Relaxed structures: Aea2 Si2CN4(100) on Fm-3m PbTe(100)

2 cells of Si2CN4(100) on 3 of PbTe(100), with [001] along [011]; the film is strained by −0.9% and −4.8% in the plane and +2.1% along its normal. The learned potential PET-MAD placed the film on the substrate, for up to three pairs of terminations. DFT then relaxed up to 6 Å on each side of the interface, with the rest of the substrate held and the rest of the film rigid, and the same atoms of each slab alone.

The interface (14 C, 56 N, 21 Pb, 28 Si and 21 Te atoms), relaxed in r2SCAN+rVV10:
140
Lattice="4.6017 0 0 0 13.8051 0 0 0 53.76" pbc="T T F"
Te 2.296 2.303 6.995
Te 2.296 6.905 6.995
Te 2.296 11.506 6.995
Pb 4.596 0.011 7.145
Pb 4.596 4.613 7.145
Pb 4.596 9.214 7.145
Pb 2.304 2.302 10.117
Pb 2.304 6.903 10.117
Pb 2.304 11.505 10.117
Te 0 4.597 10.216
Te 0 9.199 10.216
Te 0 13.801 10.216
Pb 0 0 13.51
Te 2.301 2.301 13.51
Pb 0 4.602 13.51
Te 2.301 6.902 13.51
Pb 0 9.203 13.51
Te 2.301 11.504 13.51
Te 0 0 16.764
Pb 2.301 2.301 16.764
Te 0 4.602 16.764
Pb 2.301 6.902 16.764
Te 0 9.203 16.764
Pb 2.301 11.504 16.764
Pb 0 0 20.018
Te 2.301 2.301 20.018
Pb 0 4.602 20.018
Te 2.301 6.902 20.018
Pb 0 9.203 20.018
Te 2.301 11.504 20.018
Pb 2.344 2.349 23.11
Pb 2.319 11.393 23.229
Te 0.027 0.012 23.288
Te 0.033 4.572 23.311
Pb 2.324 6.921 23.338
Te 0.016 9.183 23.318
Te 2.184 11.583 26.32
Pb 4.392 13.704 26.344
Te 2.256 2.268 26.531
Te 2.201 6.789 26.493
Pb 4.464 4.428 26.736
Pb 3.678 9.181 27.127
N 4.547 2.939 28.769
Si 3.08 2.197 28.996
N 2.351 9.523 29.026
N 3.133 0.513 29.265
Si 0.785 9.1 29.312
N 0.309 7.541 29.641
C 2.873 13.234 29.731
C 0.452 6.364 29.889
Si 0.647 3.496 30.176
N 0.532 5.21 30.178
N 2.62 12.145 30.182
N 2.259 2.993 30.294
Si 2.953 10.471 30.293
N 0.026 10.18 30.408
N 4.596 2.967 31.694
N 2.315 9.946 31.806
Si 2.934 3.229 31.87
Si 0.659 10.244 32.019
N 0.255 0.286 32.231
N 2.571 7.189 32.218
C 2.614 5.987 32.336
N 2.584 4.788 32.449
C 0.309 12.914 32.48
N 0.293 11.733 32.734
Si 0.636 1.835 32.809
Si 2.949 8.726 32.824
N 2.3 2.097 32.995
N 0.01 8.996 33.001
N 4.598 2.02 34.399
N 2.297 8.922 34.399
Si 2.949 1.671 34.539
Si 0.648 8.574 34.539
N 2.62 0.064 34.885
N 0.319 6.966 34.885
C 0.358 5.792 35.083
C 2.659 12.695 35.083
N 0.305 4.616 35.282
N 2.606 11.518 35.282
Si 0.649 3.012 35.63
Si 2.95 9.915 35.63
N 2.299 2.669 35.767
N 4.6 9.572 35.767
N 4.599 2.663 37.18
N 2.299 9.566 37.18
Si 2.95 3.011 37.319
Si 0.65 9.913 37.319
N 2.608 4.615 37.668
N 0.307 11.518 37.668
C 2.653 5.791 37.861
C 0.352 12.693 37.861
N 0.315 0.062 38.069
N 2.616 6.965 38.069
Si 0.65 1.669 38.411
Si 2.95 8.572 38.411
N 2.299 2.014 38.548
N 4.6 8.917 38.548
N 4.598 2.02 39.958
N 2.297 8.922 39.958
Si 2.949 1.671 40.098
Si 0.648 8.574 40.098
N 2.62 0.064 40.444
N 0.319 6.966 40.444
C 0.358 5.792 40.642
C 2.659 12.695 40.642
N 0.305 4.616 40.841
N 2.606 11.518 40.841
Si 0.649 3.012 41.189
Si 2.95 9.915 41.189
N 2.299 2.669 41.326
N 4.6 9.572 41.326
N 4.589 2.625 42.716
N 2.288 9.527 42.716
Si 2.946 3.031 42.876
Si 0.645 9.933 42.876
N 2.641 4.667 43.211
N 0.34 11.57 43.211
C 2.656 5.818 43.556
C 0.355 12.721 43.556
N 0.298 0.064 43.925
N 2.598 6.966 43.925
Si 0.64 1.716 44.021
Si 2.941 8.619 44.021
N 2.297 2.062 44.133
N 4.597 8.965 44.133
N 4.575 2.388 45.474
N 2.274 9.29 45.474
Si 2.922 2.129 45.781
Si 0.621 9.031 45.781
Si 0.826 3.629 46.236
N 0.059 5.095 46.199
Si 3.126 10.531 46.236
N 2.36 11.998 46.199
C 0.294 6.287 46.312
C 2.595 13.19 46.312
N 2.726 0.561 46.438
N 0.425 7.463 46.438
N 2.31 3.327 46.758
N 0.009 10.229 46.758

The strained slab of Aea2 Si2CN4(100) alone (14 C, 56 N and 28 Si atoms), relaxed in r2SCAN+rVV10:
98
Lattice="4.6017 0 0 0 13.8051 0 0 0 32" pbc="T T F"
N 0.015 1.412 7.111
N 2.316 8.312 7.114
N 0.424 4.158 7.419
N 2.722 11.061 7.418
C 0.293 5.339 7.515
C 2.591 12.242 7.502
Si 3.123 1.099 7.595
N 0.069 6.534 7.589
Si 0.824 8.001 7.603
N 2.367 13.438 7.564
Si 0.627 2.602 8.099
Si 2.927 9.505 8.1
N 2.281 2.32 8.404
N 4.582 9.226 8.405
N 0.004 2.67 9.745
N 2.304 9.572 9.746
Si 2.946 2.992 9.856
Si 0.644 9.896 9.858
N 2.586 4.641 9.955
N 0.284 11.544 9.959
C 2.649 5.794 10.308
C 0.348 12.697 10.31
N 0.345 0.051 10.632
N 2.645 6.952 10.632
Si 0.649 1.684 10.991
Si 2.95 8.585 10.991
N 2.293 2.072 11.153
N 4.594 8.974 11.153
N 4.6 2.031 12.543
N 2.299 8.934 12.543
Si 2.952 1.683 12.683
Si 0.651 8.585 12.683
N 2.622 0.075 13.03
N 0.321 6.978 13.03
C 0.36 5.804 13.227
C 2.661 12.706 13.227
N 0.308 4.627 13.426
N 2.608 11.53 13.426
Si 0.651 3.024 13.774
Si 2.952 9.926 13.774
N 2.301 2.68 13.912
N 0 9.583 13.912
N 0 2.675 15.324
N 2.301 9.578 15.324
Si 2.953 3.022 15.464
Si 0.652 9.925 15.464
N 2.61 4.627 15.812
N 0.309 11.529 15.812
C 2.655 5.802 16.005
C 0.355 12.705 16.005
N 0.317 0.074 16.213
N 2.618 6.976 16.213
Si 0.652 1.681 16.555
Si 2.953 8.583 16.555
N 2.301 2.026 16.693
N 0 8.928 16.693
N 4.6 2.031 18.102
N 2.299 8.934 18.102
Si 2.952 1.683 18.242
Si 0.651 8.585 18.242
N 2.622 0.075 18.589
N 0.321 6.978 18.589
C 0.36 5.804 18.787
C 2.661 12.706 18.787
N 0.308 4.627 18.985
N 2.608 11.53 18.985
Si 0.651 3.024 19.334
Si 2.952 9.926 19.334
N 2.301 2.68 19.471
N 0 9.583 19.471
N 4.591 2.636 20.861
N 2.29 9.539 20.861
Si 2.949 3.042 21.02
Si 0.648 9.945 21.02
N 2.643 4.679 21.356
N 0.342 11.581 21.356
C 2.659 5.83 21.701
C 0.358 12.732 21.701
N 0.3 0.075 22.069
N 2.601 6.978 22.069
Si 0.642 1.728 22.165
Si 2.943 8.63 22.165
N 2.299 2.074 22.277
N 4.6 8.976 22.277
N 4.577 2.399 23.618
N 2.277 9.302 23.618
Si 2.924 2.14 23.926
Si 0.623 9.043 23.926
N 0.061 5.107 24.344
N 2.362 12.01 24.344
Si 0.828 3.64 24.381
Si 3.129 10.543 24.381
C 0.296 6.299 24.457
C 2.597 13.201 24.457
N 2.728 0.572 24.582
N 0.427 7.475 24.582
N 2.312 3.338 24.903
N 0.011 10.241 24.903
